Relaxed point defects in ScSeI (Pmmn)

Each is one defect in a periodic cell, named by the atoms that it adds and removes. Nearby atoms may have rearranged, and its site needn't be the most stable one. Unless it was free, the lattice is the bulk crystal's, which may come from another functional.

Sc in place of one I atom (I15Sc17Se16, charge +4), loosely relaxed in r2SCAN+rVV10:
48
Lattice="-7.9241 0 8.7184 -7.9241 0 -8.7184 -7.9241 -10.6977 0" pbc="T T T"
Sc -14.862 -9.494 -7.8
Sc -10.834 -3.985 -7.672
Sc -14.863 -6.682 -5.567
I -16.732 -8.979 -5.49
I -12.993 -8.977 -5.489
I -12.995 -4.39 -5.482
I -8.961 -4.015 -5.533
I -11.06 -6.687 -3.111
I -10.9 -1.346 -3.11
I -6.937 -1.288 -3.096
Sc -9.009 -6.687 -1.16
Sc -12.869 -1.351 -1.038
Sc -8.929 -1.327 -1.039
Sc -4.945 -1.328 -1.04
Se -20.776 -9.362 -0.788
Se -8.949 -9.362 -0.788
Se -16.815 -9.328 -0.781
Se -12.91 -9.329 -0.778
Sc -17.013 -6.688 -0.766
Sc -12.711 -6.687 -0.767
Se -16.816 -4.046 -0.774
Se -12.908 -4.046 -0.775
Se -8.951 -4.009 -0.781
Se -4.925 -4.01 -0.782
Se -6.939 -6.683 0.641
Se -14.862 -6.686 0.798
Se -18.928 -6.685 0.909
Se -10.798 -6.686 0.91
Sc -6.937 -3.874 0.919
Se -14.861 -1.346 0.872
Se -10.901 -1.336 0.881
Se -6.937 -1.325 0.872
Se -2.975 -1.336 0.88
Sc -18.758 -9.383 1.043
Sc -10.964 -9.384 1.044
Sc -10.967 -3.987 1.05
Sc -14.864 -9.346 1.143
Sc -14.861 -4.024 1.142
I -12.838 -9.353 3.184
I -16.886 -9.348 3.189
I -8.804 -4.385 3.23
I -12.843 -4.019 3.19
I -14.863 -6.685 5.59
I -10.737 -6.688 5.606
I -6.938 -1.401 5.624
I -10.895 -1.343 5.607
Sc -12.791 -6.687 7.558
Sc -8.929 -1.35 7.681
